Relaxed structures from a DFT study of these cases:
- a 2-atom Mn cluster on bare Ge(100), with buckled dimers (p(2×2))
- a single Mn adatom on bare Ge(100), with buckled dimers (p(2×2))
- a 3-atom Mn cluster on bare Ge(100), with buckled dimers (p(2×2))

They can include metastable forms and reference structures, such as a clean host or a free molecule. Learned potentials proposed many of the starting structures, and made any amorphous part.

A slab (Ge56H16Mn2), relaxed in PBEsol with the first 32 atoms held:
74
Lattice="11.3135 0 0 0 11.3135 0 0 0 28.2" pbc="T T F"
H 3.683 0.842 2.007
H 9.322 0.855 2
H 4.815 1.974 2.007
H 10.459 1.992 2
H 0.855 3.665 2
H 6.499 3.683 2.007
H 1.992 4.802 2
H 7.63 4.815 2.007
H 3.665 6.512 2
H 9.34 6.499 2.007
H 4.802 7.648 2
H 10.472 7.63 2.007
H 0.842 9.34 2.007
H 6.512 9.322 2
H 1.974 10.472 2.007
H 7.648 10.459 2
Ge 2.828 0 2.938
Ge 8.485 0 2.938
Ge 0 2.828 2.938
Ge 5.657 2.828 2.938
Ge 2.828 5.657 2.938
Ge 8.485 5.657 2.938
Ge 0 8.485 2.938
Ge 5.657 8.485 2.938
Ge 1.414 1.414 4.352
Ge 7.071 1.414 4.352
Ge 4.243 4.242 4.352
Ge 9.899 4.242 4.352
Ge 1.414 7.071 4.352
Ge 7.071 7.071 4.352
Ge 4.243 9.899 4.352
Ge 9.899 9.899 4.352
Ge 5.648 0.005 5.762
Ge 11.305 0.003 5.763
Ge 2.807 2.845 5.774
Ge 8.514 2.815 5.763
Ge 0.012 5.635 5.767
Ge 5.662 5.66 5.759
Ge 2.842 8.465 5.767
Ge 8.449 8.524 5.768
Ge 7.093 4.242 7.134
Ge 9.874 7.07 7.096
Ge 1.396 9.872 7.135
Ge 4.212 1.406 7.16
Ge 9.919 1.421 7.23
Ge 4.263 7.059 7.216
Ge 7.039 9.938 7.247
Ge 1.408 4.225 7.267
Ge 5.678 2.823 8.518
Ge 8.521 5.659 8.534
Ge 11.3 8.428 8.507
Ge 2.773 11.291 8.545
Ge 8.424 0.104 8.678
Ge 0.048 2.748 8.744
Ge 2.902 5.611 8.674
Ge 5.562 8.562 8.681
Ge 9.887 9.908 9.927
Ge 9.95 4.284 10.048
Ge 1.456 7.068 9.995
Ge 7.173 7.244 10.003
Ge 4.244 4.074 10.089
Ge 3.99 9.828 10.14
Ge 1.517 1.322 10.167
Ge 7.122 1.632 10.163
Ge 4.912 0.717 10.834
Ge 6.423 5.039 10.895
Mn 11.031 8.201 11.321
Mn 9.02 6.165 11.379
Ge 0.489 10.674 11.412
Ge 3.247 2.39 11.703
Ge 8.165 3.408 11.741
Ge 0.096 5.685 11.679
Ge 8.542 8.582 11.705
Ge 2.321 8.779 11.768

A slab (Ge56H16Mn2), relaxed in rev-vdW-DF2 with the first 32 atoms held:
74
Lattice="11.3135 0 0 0 11.3135 0 0 0 28.2" pbc="T T F"
H 3.683 0.842 2.007
H 9.322 0.855 2
H 4.815 1.974 2.007
H 10.459 1.992 2
H 0.855 3.665 2
H 6.499 3.683 2.007
H 1.992 4.802 2
H 7.63 4.815 2.007
H 3.665 6.512 2
H 9.34 6.499 2.007
H 4.802 7.648 2
H 10.472 7.63 2.007
H 0.842 9.34 2.007
H 6.512 9.322 2
H 1.974 10.472 2.007
H 7.648 10.459 2
Ge 2.828 0 2.938
Ge 8.485 0 2.938
Ge 0 2.828 2.938
Ge 5.657 2.828 2.938
Ge 2.828 5.657 2.938
Ge 8.485 5.657 2.938
Ge 0 8.485 2.938
Ge 5.657 8.485 2.938
Ge 1.414 1.414 4.352
Ge 7.071 1.414 4.352
Ge 4.243 4.242 4.352
Ge 9.899 4.242 4.352
Ge 1.414 7.071 4.352
Ge 7.071 7.071 4.352
Ge 4.243 9.899 4.352
Ge 9.899 9.899 4.352
Ge 5.653 0.006 5.791
Ge 8.517 2.808 5.794
Ge 2.804 2.851 5.802
Ge 0.012 5.634 5.803
Ge 5.664 5.659 5.784
Ge 2.836 8.469 5.794
Ge 8.447 8.524 5.801
Ge 11.312 11.309 5.798
Ge 4.202 1.396 7.2
Ge 7.089 4.237 7.186
Ge 9.887 7.086 7.161
Ge 1.403 9.867 7.209
Ge 9.926 1.417 7.29
Ge 1.399 4.221 7.333
Ge 4.264 7.061 7.259
Ge 7.042 9.941 7.31
Ge 5.661 2.821 8.587
Ge 8.533 5.645 8.606
Ge 11.273 8.46 8.626
Ge 2.776 11.309 8.641
Ge 8.451 0.081 8.779
Ge 0.08 2.706 8.845
Ge 2.898 5.627 8.753
Ge 5.555 8.561 8.763
Ge 9.953 4.26 10.146
Ge 1.483 7.122 10.118
Ge 7.191 7.242 10.096
Ge 9.953 9.972 10.138
Ge 7.104 1.617 10.247
Ge 4.21 4.063 10.202
Ge 1.456 1.212 10.335
Ge 3.976 9.812 10.263
Ge 4.893 0.703 11.032
Ge 6.415 5.016 11.025
Mn 11.012 8.158 11.515
Mn 8.959 6.09 11.603
Ge 0.12 5.643 11.791
Ge 3.179 2.397 11.88
Ge 8.18 3.337 11.904
Ge 8.508 8.589 11.864
Ge 0.336 10.796 11.937
Ge 2.312 8.81 11.972

A slab (Ge56H16Mn3, net moment 5 μB), relaxed in r2SCAN+rVV10 with the first 32 atoms held:
75
Lattice="11.3135 0 0 0 11.3135 0 0 0 28.2" pbc="T T F"
H 3.683 0.842 2.007
H 9.322 0.855 2
H 4.815 1.974 2.007
H 10.459 1.992 2
H 0.855 3.665 2
H 6.499 3.683 2.007
H 1.992 4.802 2
H 7.63 4.815 2.007
H 3.665 6.512 2
H 9.34 6.499 2.007
H 4.802 7.648 2
H 10.472 7.63 2.007
H 0.842 9.34 2.007
H 6.512 9.322 2
H 1.974 10.472 2.007
H 7.648 10.459 2
Ge 2.828 0 2.938
Ge 8.485 0 2.938
Ge 0 2.828 2.938
Ge 5.657 2.828 2.938
Ge 2.828 5.657 2.938
Ge 8.485 5.657 2.938
Ge 0 8.485 2.938
Ge 5.657 8.485 2.938
Ge 1.414 1.414 4.352
Ge 7.071 1.414 4.352
Ge 4.243 4.242 4.352
Ge 9.899 4.242 4.352
Ge 1.414 7.071 4.352
Ge 7.071 7.071 4.352
Ge 4.243 9.899 4.352
Ge 9.899 9.899 4.352
Ge 11.261 0.052 5.756
Ge 8.483 2.83 5.773
Ge 2.793 2.865 5.757
Ge 0.042 5.617 5.751
Ge 5.644 5.67 5.776
Ge 2.889 8.425 5.757
Ge 8.448 8.52 5.757
Ge 5.696 11.271 5.751
Ge 4.308 1.467 7.039
Ge 9.846 7.005 7.039
Ge 1.419 9.894 6.996
Ge 7.06 4.253 7.159
Ge 9.868 1.445 7.266
Ge 1.425 4.254 7.283
Ge 4.264 7.049 7.298
Ge 7.06 9.888 7.283
Ge 2.88 0.044 8.353
Ge 11.269 8.433 8.352
Ge 5.615 2.85 8.547
Ge 8.463 5.699 8.548
Ge 8.437 0.047 8.721
Ge 11.266 2.876 8.721
Ge 2.867 5.623 8.773
Ge 5.69 8.446 8.772
Mn 1.388 9.925 9.772
Ge 1.528 1.411 9.964
Ge 1.29 7.106 10.031
Ge 9.903 9.785 9.964
Ge 4.206 10.023 10.031
Ge 6.871 1.402 10.124
Ge 9.911 4.442 10.124
Ge 4.322 4.144 10.176
Ge 7.169 6.991 10.176
Ge 7.732 3.581 10.884
Ge 0 0 11.566
Ge 3.204 2.397 11.621
Ge 6.063 5.25 11.642
Ge 8.916 8.109 11.621
Ge 2.724 8.588 11.622
Ge 5.179 0.392 11.685
Ge 10.921 6.135 11.685
Mn 0.054 8.687 11.98
Mn 2.627 11.258 11.979

A slab (Ge56H16Mn3, net moment 5 μB), relaxed in r2SCAN+rVV10 with the first 32 atoms held:
75
Lattice="11.3135 0 0 0 11.3135 0 0 0 28.2" pbc="T T F"
H 3.683 0.842 2.007
H 9.322 0.855 2
H 4.815 1.974 2.007
H 10.459 1.992 2
H 0.855 3.665 2
H 6.499 3.683 2.007
H 1.992 4.802 2
H 7.63 4.815 2.007
H 3.665 6.512 2
H 9.34 6.499 2.007
H 4.802 7.648 2
H 10.472 7.63 2.007
H 0.842 9.34 2.007
H 6.512 9.322 2
H 1.974 10.472 2.007
H 7.648 10.459 2
Ge 2.828 0 2.938
Ge 8.485 0 2.938
Ge 0 2.828 2.938
Ge 5.657 2.828 2.938
Ge 2.828 5.657 2.938
Ge 8.485 5.657 2.938
Ge 0 8.485 2.938
Ge 5.657 8.485 2.938
Ge 1.414 1.414 4.352
Ge 7.071 1.414 4.352
Ge 4.243 4.242 4.352
Ge 9.899 4.242 4.352
Ge 1.414 7.071 4.352
Ge 7.071 7.071 4.352
Ge 4.243 9.899 4.352
Ge 9.899 9.899 4.352
Ge 11.297 0.03 5.757
Ge 2.798 2.85 5.751
Ge 8.514 2.8 5.769
Ge 5.671 5.649 5.76
Ge 11.303 5.659 5.754
Ge 2.858 8.466 5.754
Ge 8.443 8.521 5.764
Ge 5.679 11.279 5.76
Ge 4.24 1.412 7.075
Ge 7.12 4.242 7.138
Ge 9.838 7.061 7.106
Ge 1.407 9.896 7.086
Ge 1.384 4.247 7.209
Ge 4.311 7.104 7.203
Ge 9.899 1.398 7.267
Ge 7.059 9.905 7.283
Ge 11.26 8.51 8.438
Ge 5.671 2.784 8.463
Ge 2.835 11.311 8.472
Ge 2.856 5.679 8.564
Ge 8.489 5.665 8.568
Ge 8.483 0.001 8.743
Ge 11.265 2.882 8.731
Ge 5.72 8.425 8.76
Ge 4.333 4.206 9.913
Ge 1.363 7.182 9.882
Ge 1.505 1.416 10.039
Ge 4.167 9.9 10.032
Ge 7.191 1.651 10.104
Ge 9.793 9.673 10.091
Ge 9.778 4.317 10.167
Ge 7.18 6.979 10.173
Ge 5.067 0.719 10.851
Mn 1.46 4.497 10.855
Ge 0.599 10.596 10.863
Ge 3.286 2.422 11.518
Ge 6.143 5.118 11.461
Ge 10.829 6.227 11.486
Ge 2.377 8.937 11.467
Ge 8.894 7.992 11.735
Ge 8.051 3.329 11.767
Mn 3.859 4.81 12.494
Mn 1.843 6.633 12.462

A slab (Ge56H16Mn3, net moment 5 μB), relaxed in PBEsol with the first 32 atoms held:
75
Lattice="11.3135 0 0 0 11.3135 0 0 0 28.2" pbc="T T F"
H 3.683 0.842 2.007
H 9.322 0.855 2
H 4.815 1.974 2.007
H 10.459 1.992 2
H 0.855 3.665 2
H 6.499 3.683 2.007
H 1.992 4.802 2
H 7.63 4.815 2.007
H 3.665 6.512 2
H 9.34 6.499 2.007
H 4.802 7.648 2
H 10.472 7.63 2.007
H 0.842 9.34 2.007
H 6.512 9.322 2
H 1.974 10.472 2.007
H 7.648 10.459 2
Ge 2.828 0 2.938
Ge 8.485 0 2.938
Ge 0 2.828 2.938
Ge 5.657 2.828 2.938
Ge 2.828 5.657 2.938
Ge 8.485 5.657 2.938
Ge 0 8.485 2.938
Ge 5.657 8.485 2.938
Ge 1.414 1.414 4.352
Ge 7.071 1.414 4.352
Ge 4.243 4.242 4.352
Ge 9.899 4.242 4.352
Ge 1.414 7.071 4.352
Ge 7.071 7.071 4.352
Ge 4.243 9.899 4.352
Ge 9.899 9.899 4.352
Ge 11.257 0.056 5.755
Ge 8.479 2.833 5.773
Ge 2.791 2.865 5.767
Ge 0.046 5.613 5.763
Ge 5.644 5.67 5.777
Ge 2.896 8.418 5.755
Ge 8.448 8.521 5.769
Ge 5.7 11.267 5.763
Ge 1.419 9.89 6.983
Ge 4.318 1.476 7.056
Ge 9.837 6.992 7.058
Ge 7.058 4.255 7.168
Ge 9.864 1.448 7.263
Ge 1.426 4.25 7.306
Ge 4.266 7.046 7.303
Ge 7.06 9.885 7.307
Ge 2.866 0.024 8.336
Ge 11.294 8.439 8.34
Ge 5.621 2.857 8.578
Ge 8.456 5.689 8.581
Ge 8.436 0.064 8.734
Ge 11.247 2.875 8.735
Ge 2.875 5.628 8.793
Ge 5.682 8.437 8.796
Mn 1.388 9.926 9.763
Ge 1.453 1.324 9.934
Ge 9.986 9.854 9.93
Ge 1.353 7.184 10.033
Ge 4.123 9.963 10.027
Ge 6.865 1.387 10.159
Ge 4.323 4.154 10.204
Ge 9.934 4.455 10.162
Ge 7.155 6.985 10.207
Ge 7.73 3.592 10.866
Ge 3.205 2.349 11.581
Ge 8.964 8.096 11.581
Ge 5.125 0.392 11.689
Ge 6.064 5.244 11.693
Ge 10.932 6.189 11.697
Mn 0.04 8.691 11.73
Ge 2.628 8.681 11.726
Ge 0.084 11.23 11.69
Mn 2.631 11.266 11.737

A slab (Ge56H16Mn3, net moment 4 μB), relaxed in rev-vdW-DF2 with the first 32 atoms held:
75
Lattice="11.3135 0 0 0 11.3135 0 0 0 28.2" pbc="T T F"
H 3.683 0.842 2.007
H 9.322 0.855 2
H 4.815 1.974 2.007
H 10.459 1.992 2
H 0.855 3.665 2
H 6.499 3.683 2.007
H 1.992 4.802 2
H 7.63 4.815 2.007
H 3.665 6.512 2
H 9.34 6.499 2.007
H 4.802 7.648 2
H 10.472 7.63 2.007
H 0.842 9.34 2.007
H 6.512 9.322 2
H 1.974 10.472 2.007
H 7.648 10.459 2
Ge 2.828 0 2.938
Ge 8.485 0 2.938
Ge 0 2.828 2.938
Ge 5.657 2.828 2.938
Ge 2.828 5.657 2.938
Ge 8.485 5.657 2.938
Ge 0 8.485 2.938
Ge 5.657 8.485 2.938
Ge 1.414 1.414 4.352
Ge 7.071 1.414 4.352
Ge 4.243 4.242 4.352
Ge 9.899 4.242 4.352
Ge 1.414 7.071 4.352
Ge 7.071 7.071 4.352
Ge 4.243 9.899 4.352
Ge 9.899 9.899 4.352
Ge 11.256 0.057 5.791
Ge 8.479 2.834 5.803
Ge 2.791 2.865 5.795
Ge 0.042 5.617 5.793
Ge 5.649 5.665 5.81
Ge 2.895 8.419 5.79
Ge 8.448 8.523 5.795
Ge 5.696 11.271 5.793
Ge 4.318 1.482 7.12
Ge 9.831 6.995 7.121
Ge 1.419 9.894 7.052
Ge 7.062 4.251 7.235
Ge 9.86 1.453 7.327
Ge 1.425 4.253 7.353
Ge 4.272 7.042 7.36
Ge 7.06 9.888 7.353
Ge 2.877 0.026 8.441
Ge 11.286 8.439 8.441
Ge 5.623 2.854 8.679
Ge 8.459 5.689 8.679
Ge 8.425 0.066 8.826
Ge 11.249 2.887 8.826
Ge 2.877 5.619 8.877
Ge 5.695 8.436 8.877
Mn 1.39 9.923 9.895
Ge 1.48 1.369 10.068
Ge 9.942 9.834 10.069
Ge 1.34 7.148 10.15
Ge 4.168 9.974 10.151
Ge 6.849 1.378 10.296
Ge 4.322 4.155 10.338
Ge 9.937 4.463 10.297
Ge 7.161 6.993 10.338
Ge 7.715 3.6 11.066
Ge 11.289 0.024 11.811
Ge 3.171 2.345 11.8
Ge 8.967 8.146 11.803
Ge 5.13 0.327 11.901
Ge 6.027 5.287 11.911
Ge 10.986 6.185 11.9
Ge 2.732 8.584 11.858
Mn 0.12 8.751 11.913
Mn 2.56 11.197 11.916
